Relaxed structures: I41md TaP(001) on F-43m ZnS(100)

5 cells of TaP(001) on 4 of ZnS(100), with [2-10] along [01-1]; the film is strained by +2.4% and +2.4% in the plane and −1.8% along its normal. The learned potential PET-MAD placed the film on the substrate, for up to three pairs of terminations. DFT then relaxed up to 6 Å on each side of the interface, with the rest of the substrate held and the rest of the film rigid, and the same atoms of each slab alone.

The interface (25 P, 28 S, 25 Ta and 28 Zn atoms), relaxed in r2SCAN+rVV10:
106
Lattice="0 7.595 0 -7.595 0 0 0 0 44.8" pbc="T T F"
Zn -5.702 1.901 7.095
Zn -1.904 5.698 7.095
S -3.593 1.901 7.291
S -0.215 1.901 7.295
S -7.39 5.699 7.291
S -4.012 5.699 7.295
Zn -3.8 0.003 8.681
Zn -0.002 0.001 8.682
Zn -3.799 3.799 8.682
Zn -0.002 3.801 8.681
S -5.698 0.018 10.034
S -5.699 3.783 10.032
S -1.901 3.815 10.034
S -1.901 7.58 10.032
Zn -5.696 1.901 11.393
Zn -1.898 1.899 11.372
Zn -5.696 5.696 11.372
Zn -1.898 5.698 11.393
S -3.798 1.899 12.715
S 0 1.899 12.715
S -3.798 5.696 12.715
S 0 5.696 12.715
Zn -3.798 0 14.058
Zn 0 0 14.058
Zn -3.798 3.798 14.058
Zn 0 3.798 14.058
S -5.696 0 15.401
S -1.899 0 15.401
S -5.696 3.798 15.401
S -1.899 3.798 15.401
Zn -5.696 1.899 16.743
Zn -1.899 1.899 16.743
Zn -5.696 5.696 16.743
Zn -1.899 5.696 16.743
S -3.798 1.899 18.086
S 0 1.899 18.086
S -3.798 5.696 18.086
S 0 5.696 18.086
Zn -3.892 0.004 19.434
Zn 0 0.01 19.425
Zn -7.503 3.793 19.431
Zn -3.791 3.788 19.422
S -1.85 3.79 20.694
S -1.945 7.593 20.691
S -5.636 3.767 20.846
S -5.753 0.045 20.858
Zn -1.892 1.893 21.994
Zn -1.898 5.693 22.039
Zn -5.701 5.698 22.194
Zn -5.682 1.918 22.356
S -0.083 5.374 23.383
S -3.719 5.985 23.38
S -0.5 1.05 23.741
S -3.328 2.701 23.729
Zn -4.323 0.643 24.067
Zn -7.099 3.108 24.063
Ta -1.912 1.877 25.664
Ta -4.958 3.367 25.747
Ta -6.46 0.386 25.751
Ta -0.331 4.905 25.848
Ta -3.492 6.449 25.849
P -2.647 4.17 26.57
P -5.708 5.674 26.604
P -1.177 7.181 26.572
P -4.21 1.12 26.672
P -7.207 2.637 26.67
Ta -2.658 0.365 28.499
Ta -5.709 1.878 28.531
Ta -1.164 3.391 28.498
Ta -4.187 4.912 28.488
Ta -7.23 6.438 28.488
P -0.394 1.112 29.417
P -3.428 2.644 29.417
P -6.478 4.163 29.413
P -1.911 5.675 29.41
P -4.94 7.188 29.412
Ta -4.19 1.119 31.284
Ta -7.228 2.638 31.284
Ta -2.671 4.157 31.284
Ta -5.709 5.676 31.284
Ta -1.152 7.195 31.284
P -6.468 0.359 32.191
P -1.911 1.878 32.191
P -4.95 3.397 32.191
P -0.393 4.916 32.191
P -3.43 6.435 32.191
Ta -0.394 1.114 34.052
Ta -3.432 2.633 34.052
Ta -6.47 4.152 34.052
Ta -1.913 5.671 34.052
Ta -4.951 7.19 34.052
P -2.671 0.353 34.981
P -5.709 1.872 34.981
P -1.152 3.391 34.981
P -4.19 4.91 34.981
P -7.228 6.429 34.981
Ta -6.466 0.349 36.918
Ta -1.909 1.868 36.918
Ta -4.947 3.387 36.918
Ta -0.39 4.906 36.918
Ta -3.428 6.425 36.918
P -4.186 1.113 37.773
P -7.224 2.632 37.773
P -2.667 4.151 37.773
P -5.705 5.67 37.773
P -1.148 7.189 37.773

The strained slab of I41md TaP(001) alone (25 P and 25 Ta atoms), relaxed in r2SCAN+rVV10:
50
Lattice="0 7.595 0 -7.595 0 0 0 0 25.6" pbc="T T F"
Ta -6.463 0.356 6.869
Ta -1.906 1.875 6.869
Ta -4.944 3.394 6.869
Ta -0.387 4.913 6.869
Ta -3.425 6.432 6.869
P -4.184 1.116 7.39
P -7.223 2.635 7.389
P -2.666 4.154 7.389
P -5.703 5.673 7.389
P -1.146 7.192 7.389
Ta -2.667 0.353 9.385
Ta -5.705 1.872 9.385
Ta -1.148 3.391 9.385
Ta -4.186 4.91 9.385
Ta -7.224 6.429 9.385
P -0.388 1.113 10.315
P -3.426 2.632 10.315
P -6.464 4.151 10.315
P -1.907 5.67 10.315
P -4.945 7.189 10.315
Ta -4.185 1.113 12.192
Ta -7.223 2.632 12.192
Ta -2.666 4.151 12.192
Ta -5.704 5.67 12.192
Ta -1.147 7.189 12.192
P -6.464 0.353 13.1
P -1.907 1.872 13.1
P -4.945 3.391 13.1
P -0.388 4.91 13.1
P -3.426 6.429 13.1
Ta -0.389 1.108 14.96
Ta -3.427 2.627 14.96
Ta -6.465 4.146 14.96
Ta -1.908 5.665 14.96
Ta -4.946 7.184 14.96
P -2.666 0.347 15.89
P -5.704 1.867 15.89
P -1.147 3.385 15.89
P -4.185 4.904 15.89
P -7.223 6.424 15.89
Ta -6.461 0.343 17.827
Ta -1.904 1.862 17.827
Ta -4.942 3.381 17.827
Ta -0.385 4.9 17.827
Ta -3.423 6.419 17.827
P -4.181 1.107 18.681
P -7.219 2.626 18.681
P -2.662 4.145 18.681
P -5.7 5.664 18.681
P -1.143 7.183 18.681
